Relaxed surfaces of Lu4Zr3O12 (P-1)

Miller indices refer to the conventional cell with roughly a = 6.4 Å, b = 6.3 Å, c = 12.6 Å, alpha = 99.4°, beta = 99.3°, gamma = 99.7°. A slab's termination, or an adsorbate's site, needn't be the most stable one. Unless it was free, the lattice is the bulk crystal's, which may come from another functional.

A (1-20) slab (32 Lu, 96 O and 24 Zr atoms), relaxed in r2SCAN:
152
Lattice="12.623 0 0 3.071 12.7715 0 0 0 28.7824" pbc="T T F"
O 7.425 5.039 7.629
O 13.537 5.291 7.724
Lu 1.792 3.521 8.544
Zr 8.225 3.557 8.611
O 3.85 3.887 8.721
O 10.175 3.963 8.736
O 6.093 8.488 8.667
O 12.533 8.422 8.77
Lu 7.133 6.634 8.964
O 8.927 1.567 9.055
Zr 13.492 6.608 9.109
O 2.546 1.431 9.158
O 2.669 7.351 9.619
O 8.951 7.457 9.742
Lu 4.542 2.032 9.771
O 6.618 2.801 9.791
Lu 10.865 2.002 9.858
O 12.923 2.605 9.872
O 5.764 0.219 10.038
Zr 5.968 9.876 9.985
Zr 12.256 9.915 10.008
O 12.176 0.099 10.192
O 1.777 4.844 10.237
Lu 3.813 5.476 10.161
Lu 10.16 5.568 10.21
O 8.132 4.839 10.252
O 5.876 6.069 10.634
O 7.803 10.034 10.635
Zr 1.434 0.898 10.728
Lu 7.672 0.883 10.671
O 12.179 6.18 10.662
O 14.05 10.195 10.702
O 5.376 11.674 10.883
O 11.638 11.65 10.894
O 10.723 3.735 11.344
O 4.564 3.718 11.379
Zr 9.098 8.543 11.44
Lu 2.804 8.578 11.398
O 11.174 9.017 11.41
Zr 6.642 4.093 11.469
O 4.975 9.01 11.46
Lu 12.919 4.037 11.565
O 3.76 1.079 11.66
Lu 8.001 12.013 11.747
O 10.281 1.041 11.8
Zr 14.42 11.981 11.887
O 1.64 2.454 12.245
O 7.981 2.656 12.174
O 3.583 6.625 12.167
O 9.916 6.731 12.15
O 0.464 0.026 12.642
Lu 5.675 7.189 12.609
O 6.752 0.133 12.703
Lu 11.991 7.239 12.683
O 7.677 8.002 12.814
O 14.005 7.922 12.859
O 9.116 10.182 12.941
O 2.82 10.258 12.914
Zr 3.619 2.624 12.97
Zr 9.898 2.719 12.959
O 6.943 5.35 13.07
Lu 4.821 11.007 13.105
Lu 11.105 11.076 13.092
O 13.253 5.416 13.186
O 13.196 11.607 13.604
O 5.614 2.709 13.658
O 11.928 2.945 13.653
O 6.9 11.532 13.677
Zr 2.492 6.297 13.869
Lu 8.82 6.301 13.937
O 3.367 4.38 14.1
O 11.788 9.17 14.096
O 9.755 4.353 14.217
O 5.637 9.177 14.165
Lu 0.701 1.34 14.368
Zr 6.967 1.26 14.41
Lu 13.96 9.546 14.415
Zr 7.693 9.626 14.373
O 9.023 1.709 14.618
O 4.906 6.533 14.565
O 2.872 1.716 14.686
O 11.293 6.506 14.682
Lu 5.841 4.585 14.845
Zr 12.168 4.589 14.913
O 2.732 7.941 15.129
O 9.046 8.177 15.124
O 10.832 12.125 15.105
O 4.536 12.051 15.179
O 1.408 5.47 15.597
O 7.718 5.536 15.713
Lu 6.626 12.581 15.691
Lu 12.91 12.651 15.677
O 5.544 0.704 15.842
Zr 4.762 8.167 15.824
Zr 11.041 8.262 15.812
O 11.84 0.628 15.869
O 13.278 2.964 15.923
O 6.983 2.884 15.969
Lu 2.669 3.647 16.099
O 7.908 10.753 16.079
O 14.197 10.86 16.141
Lu 8.985 3.697 16.174
O 13.021 8.432 16.538
O 4.744 4.155 16.632
O 11.077 4.261 16.615
O 6.68 8.23 16.609
Zr 3.311 11.676 16.895
O 4.38 9.845 16.983
Lu 9.731 11.645 17.036
O 10.9 9.807 17.123
Lu 1.741 6.849 17.217
O 9.686 1.876 17.322
Zr 5.563 2.343 17.343
Zr 8.018 6.793 17.314
O 3.486 1.869 17.372
Lu 11.857 2.308 17.385
O 3.937 7.151 17.438
O 10.096 7.168 17.403
O 6.093 12.007 17.889
O 12.355 11.984 17.899
O 0.611 0.691 18.08
O 6.858 0.852 18.148
O 2.481 4.706 18.12
O 8.784 4.817 18.148
Lu 6.988 10.003 18.111
Zr 13.226 9.988 18.055
O 6.528 6.047 18.53
O 12.884 6.042 18.546
Lu 4.5 5.318 18.572
Lu 10.847 5.41 18.622
O 15.107 10.787 18.59
O 8.896 10.668 18.744
Zr 2.404 0.971 18.774
Zr 8.692 1.01 18.798
O 14.36 8.281 18.91
Lu 3.796 8.884 18.924
O 5.709 3.429 19.041
O 8.042 8.085 18.992
Lu 10.119 8.854 19.011
O 11.992 3.535 19.164
O 12.114 9.455 19.624
Zr 1.168 4.278 19.674
O 5.733 9.32 19.727
Lu 7.527 4.252 19.819
O 2.128 2.464 20.012
O 4.485 6.923 20.046
O 8.567 2.398 20.115
O 10.811 6.999 20.062
Zr 6.435 7.329 20.172
Lu 12.868 7.366 20.238
O 13.746 5.595 21.058
O 7.235 5.847 21.153
